Relaxed structures: Fm-3m Co2MnGe(100) on Pnma CaZrO3(010)

2 cells of Co2MnGe(100) on 1 of CaZrO3(010), with [010] along [001]; the film is strained by +1.7% and −1.7% in the plane and +0.0% along its normal. The learned potential PET-MAD placed the film on the substrate, for up to three pairs of terminations. DFT then relaxed up to 6 Å on each side of the interface, with the rest of the substrate held and the rest of the film rigid, and the same atoms of each slab alone.

The interface (10 Ca, 20 Co, 10 Ge, 10 Mn, 30 O and 10 Zr atoms), relaxed in r2SCAN+rVV10:
90
Lattice="5.572 0 0 0 5.7655 0 0 0 46.08" pbc="T T F"
O 3.321 2.58 6.636
O 5.037 5.459 6.636
Ca 2.929 0.346 6.814
Ca 5.432 3.229 6.816
O 1.045 1.763 8.156
O 1.741 4.645 8.153
Zr 0.021 0.01 8.571
Zr 2.767 2.892 8.571
O 3.823 1.065 8.994
O 4.538 3.946 8.992
O 0.596 0.247 10.614
Ca 5.514 2.579 10.619
O 2.19 3.131 10.613
Ca 2.843 5.461 10.619
O 3.882 1.151 12.143
O 4.475 4.034 12.143
Zr 0 0 12.598
Zr 2.786 2.883 12.598
O 1.096 1.732 13.052
O 1.69 4.615 13.052
Ca 2.711 0.302 14.597
O 3.383 2.644 14.597
Ca 0.075 3.185 14.597
O 4.975 5.527 14.597
O 1.096 1.732 16.143
O 1.69 4.615 16.143
Zr 0 0 16.597
Zr 2.786 2.883 16.597
O 3.882 1.151 17.051
O 4.475 4.034 17.051
O 0.597 0.239 18.597
Ca 5.497 2.581 18.597
O 2.189 3.122 18.597
Ca 2.861 5.464 18.597
O 3.894 1.151 20.131
O 4.474 4.03 20.136
Zr 2.782 2.87 20.59
Zr 0.011 5.751 20.592
O 1.099 1.721 21.089
O 1.701 4.61 21.071
Ca 2.73 0.285 22.644
O 3.355 2.641 22.576
O 5.006 5.527 22.576
Ca 0.069 3.154 22.652
O 1.649 4.535 24.237
O 1.162 1.642 24.336
Zr 2.834 2.909 24.576
Zr 5.535 5.74 24.584
O 4.599 3.902 24.746
O 3.804 1.051 24.759
Co 1.406 1.428 26.415
Co 1.495 4.37 26.536
Co 4.174 1.382 26.581
Co 4.251 4.238 26.573
Mn 2.789 2.849 27.931
Mn 0.056 5.744 27.927
Ge 0.093 2.873 27.966
Ge 2.793 5.711 27.987
Co 1.428 1.411 29.389
Co 4.211 1.409 29.351
Co 1.428 4.294 29.405
Co 4.225 4.284 29.359
Mn 0.03 2.844 30.786
Ge 2.83 2.849 30.791
Ge 0.03 5.732 30.79
Mn 2.831 5.733 30.785
Co 1.431 1.407 32.209
Co 4.217 1.407 32.209
Co 1.431 4.29 32.209
Co 4.217 4.29 32.209
Ge 0.038 2.848 33.627
Mn 2.824 2.848 33.627
Mn 0.038 5.731 33.627
Ge 2.824 5.731 33.627
Co 1.431 1.407 35.044
Co 4.217 1.407 35.044
Co 1.431 4.29 35.044
Co 4.217 4.29 35.044
Mn 0.038 2.848 36.461
Ge 2.824 2.848 36.461
Ge 0.038 5.731 36.461
Mn 2.824 5.731 36.461
Co 1.431 1.407 37.879
Co 4.217 1.407 37.879
Co 1.431 4.29 37.879
Co 4.217 4.29 37.879
Ge 0.038 2.848 39.296
Mn 2.824 2.848 39.296
Mn 0.038 5.731 39.296
Ge 2.824 5.731 39.296

The strained slab of Fm-3m Co2MnGe(100) alone (20 Co, 10 Ge and 10 Mn atoms), relaxed in r2SCAN+rVV10:
40
Lattice="5.572 0 0 0 5.7655 0 0 0 25.92" pbc="T T F"
Co 1.393 1.323 6.449
Co 4.179 1.322 6.448
Co 1.393 4.205 6.448
Co 4.179 4.206 6.448
Ge 0 2.764 7.992
Mn 2.786 2.764 8.003
Mn 0 5.647 8.003
Ge 2.786 5.647 7.992
Co 1.393 1.323 9.409
Co 4.179 1.323 9.409
Co 1.393 4.205 9.409
Co 4.179 4.206 9.409
Mn 0 2.764 10.83
Ge 2.786 2.764 10.84
Ge 0 5.647 10.84
Mn 2.786 5.647 10.83
Co 1.393 1.323 12.251
Co 4.179 1.323 12.251
Co 1.393 4.206 12.251
Co 4.179 4.206 12.251
Ge 0 2.764 13.669
Mn 2.786 2.764 13.669
Mn 0 5.647 13.669
Ge 2.786 5.647 13.669
Co 1.393 1.323 15.086
Co 4.179 1.323 15.086
Co 1.393 4.206 15.086
Co 4.179 4.206 15.086
Mn 0 2.764 16.504
Ge 2.786 2.764 16.504
Ge 0 5.647 16.504
Mn 2.786 5.647 16.504
Co 1.393 1.323 17.921
Co 4.179 1.323 17.921
Co 1.393 4.206 17.921
Co 4.179 4.206 17.921
Ge 0 2.764 19.338
Mn 2.786 2.764 19.338
Mn 0 5.647 19.338
Ge 2.786 5.647 19.338

The interface (10 Ca, 20 Co, 10 Ge, 10 Mn, 30 O and 10 Zr atoms), relaxed in r2SCAN+rVV10:
90
Lattice="5.572 0 0 0 5.7655 0 0 0 48" pbc="T T F"
O 3.321 2.58 7.422
O 5.037 5.459 7.422
Ca 2.929 0.346 7.601
Ca 5.432 3.229 7.602
O 1.045 1.763 8.942
O 1.741 4.645 8.94
Zr 0.021 0.01 9.357
Zr 2.767 2.892 9.357
O 3.823 1.065 9.781
O 4.538 3.946 9.778
O 0.596 0.247 11.4
Ca 5.514 2.579 11.406
O 2.19 3.131 11.4
Ca 2.843 5.461 11.406
O 3.882 1.151 12.93
O 4.475 4.034 12.93
Zr 0 0 13.384
Zr 2.786 2.883 13.384
O 1.096 1.732 13.838
O 1.69 4.615 13.838
Ca 2.711 0.302 15.384
O 3.383 2.644 15.384
Ca 0.075 3.185 15.384
O 4.975 5.527 15.384
O 1.096 1.732 16.929
O 1.69 4.615 16.929
Zr 0 0 17.383
Zr 2.786 2.883 17.383
O 3.882 1.151 17.837
O 4.475 4.034 17.837
O 0.597 0.239 19.383
Ca 5.497 2.581 19.383
O 2.189 3.122 19.383
Ca 2.861 5.464 19.383
O 3.909 1.142 20.98
O 4.526 4.002 20.95
Zr 2.787 2.882 21.37
Zr 0.059 5.736 21.384
O 1.808 4.702 21.711
O 1.1 1.734 21.898
Ca 2.867 0.242 23.382
O 3.232 2.781 23.366
Ca 0.038 3.116 23.426
O 5.09 5.428 23.399
O 1.624 4.41 24.727
O 4.619 1.668 25.106
Zr 0.139 0.033 25.383
Zr 2.969 2.982 25.395
O 1.795 1.315 25.71
O 4.433 4.321 25.941
Mn 1.862 1.208 27.823
Mn 4.639 4.111 27.916
Ge 1.84 4.091 28.086
Ge 4.638 1.222 28.162
Co 0.466 2.651 29.437
Co 3.237 2.652 29.421
Co 0.472 5.542 29.423
Co 3.233 5.539 29.433
Ge 4.638 4.096 30.849
Ge 1.853 1.215 30.86
Mn 4.637 1.21 30.872
Mn 1.852 4.095 30.864
Co 0.458 2.655 32.278
Co 3.246 2.655 32.277
Co 0.459 5.535 32.278
Co 3.244 5.535 32.279
Mn 1.851 1.213 33.694
Ge 4.637 1.213 33.694
Ge 1.851 4.096 33.694
Mn 4.637 4.096 33.694
Co 0.458 2.655 35.111
Co 3.244 2.655 35.111
Co 0.458 5.537 35.111
Co 3.244 5.537 35.111
Ge 1.851 1.213 36.529
Mn 4.637 1.213 36.529
Mn 1.851 4.096 36.529
Ge 4.637 4.096 36.529
Co 0.458 2.655 37.946
Co 3.244 2.655 37.946
Co 0.458 5.537 37.946
Co 3.244 5.537 37.946
Mn 1.851 1.213 39.363
Ge 4.637 1.213 39.363
Ge 1.851 4.096 39.363
Mn 4.637 4.096 39.363
Co 0.458 2.655 40.781
Co 3.244 2.655 40.781
Co 0.458 5.537 40.781
Co 3.244 5.537 40.781

The strained slab of Fm-3m Co2MnGe(100) alone (20 Co, 10 Ge and 10 Mn atoms), relaxed in r2SCAN+rVV10:
40
Lattice="5.572 0 0 0 5.7655 0 0 0 25.92" pbc="T T F"
Mn 1.791 1.474 6.497
Mn 4.577 4.357 6.497
Ge 4.577 1.474 6.633
Ge 1.791 4.357 6.633
Co 0.398 0.033 7.966
Co 3.184 0.033 7.966
Co 0.398 2.916 7.966
Co 3.184 2.916 7.966
Ge 1.791 1.474 9.425
Mn 4.577 1.474 9.408
Mn 1.791 4.357 9.408
Ge 4.577 4.357 9.425
Co 0.398 0.033 10.829
Co 3.184 0.033 10.829
Co 0.398 2.916 10.829
Co 3.184 2.916 10.829
Mn 1.791 1.474 12.251
Ge 4.577 1.474 12.251
Ge 1.791 4.357 12.251
Mn 4.577 4.357 12.251
Co 0.398 0.033 13.669
Co 3.184 0.033 13.669
Co 0.398 2.916 13.669
Co 3.184 2.916 13.669
Ge 1.791 1.474 15.086
Mn 4.577 1.474 15.086
Mn 1.791 4.357 15.086
Ge 4.577 4.357 15.086
Co 0.398 0.033 16.504
Co 3.184 0.033 16.504
Co 0.398 2.916 16.504
Co 3.184 2.916 16.504
Mn 1.791 1.474 17.921
Ge 4.577 1.474 17.921
Ge 1.791 4.357 17.921
Mn 4.577 4.357 17.921
Co 0.398 0.033 19.338
Co 3.184 0.033 19.338
Co 0.398 2.916 19.338
Co 3.184 2.916 19.338

The interface (10 Ca, 20 Co, 10 Ge, 10 Mn, 30 O and 10 Zr atoms), relaxed in r2SCAN+rVV10:
90
Lattice="5.572 0 0 0 5.7655 0 0 0 48" pbc="T T F"
O 3.847 1.101 7.34
O 4.512 3.982 7.338
Zr 5.446 0.007 7.764
Zr 2.91 2.891 7.764
O 1.19 1.575 8.12
O 1.596 4.459 8.119
Ca 2.647 0.253 9.559
Ca 0.138 3.135 9.56
O 3.409 2.646 9.676
O 4.949 5.529 9.676
O 1.104 1.714 11.199
O 1.682 4.597 11.199
Zr 2.782 2.864 11.683
Zr 0.004 5.747 11.684
O 3.882 1.151 12.127
O 4.475 4.034 12.127
O 0.597 0.239 13.673
Ca 5.497 2.581 13.673
O 2.189 3.122 13.673
Ca 2.861 5.464 13.673
O 3.882 1.151 15.218
O 4.475 4.034 15.218
Zr 0 0 15.672
Zr 2.786 2.883 15.672
O 1.096 1.732 16.127
O 1.69 4.615 16.127
Ca 2.711 0.302 17.672
O 3.383 2.644 17.672
Ca 0.075 3.185 17.672
O 4.975 5.527 17.672
O 1.096 1.732 19.218
O 1.69 4.615 19.218
Zr 0 0 19.672
Zr 2.786 2.883 19.672
O 3.882 1.151 20.126
O 4.475 4.034 20.126
O 0.591 0.235 21.663
Ca 5.508 2.58 21.668
O 2.192 3.119 21.662
Ca 2.848 5.462 21.666
O 3.845 1.103 23.287
O 4.505 3.987 23.286
Zr 0.03 0.01 23.683
Zr 2.752 2.892 23.683
O 1.026 1.786 24.034
O 1.752 4.667 24.037
Ca 2.899 0.311 25.456
Ca 5.456 3.196 25.457
O 3.201 2.619 25.689
O 5.148 5.502 25.688
Mn 2.837 2.69 27.772
Mn 5.506 5.572 27.773
Ge 0.017 2.6 28.24
Ge 2.749 5.483 28.24
Co 1.389 1.176 29.489
Co 4.16 1.183 29.482
Co 1.375 4.061 29.488
Co 4.178 4.065 29.483
Ge 2.777 2.62 30.898
Mn 5.559 2.617 30.925
Mn 2.778 5.499 30.925
Ge 5.557 5.503 30.897
Co 1.382 1.173 32.328
Co 4.168 1.174 32.329
Co 1.381 4.056 32.328
Co 4.167 4.056 32.33
Mn 2.774 2.613 33.743
Ge 5.56 2.613 33.743
Ge 2.774 5.495 33.743
Mn 5.56 5.495 33.743
Co 1.381 1.171 35.16
Co 4.167 1.171 35.16
Co 1.381 4.054 35.16
Co 4.167 4.054 35.16
Ge 2.774 2.613 36.578
Mn 5.56 2.613 36.578
Mn 2.774 5.495 36.578
Ge 5.56 5.495 36.578
Co 1.381 1.171 37.995
Co 4.167 1.171 37.995
Co 1.381 4.054 37.995
Co 4.167 4.054 37.995
Mn 2.774 2.613 39.413
Ge 5.56 2.613 39.413
Ge 2.774 5.495 39.413
Mn 5.56 5.495 39.413
Co 1.381 1.171 40.83
Co 4.167 1.171 40.83
Co 1.381 4.054 40.83
Co 4.167 4.054 40.83
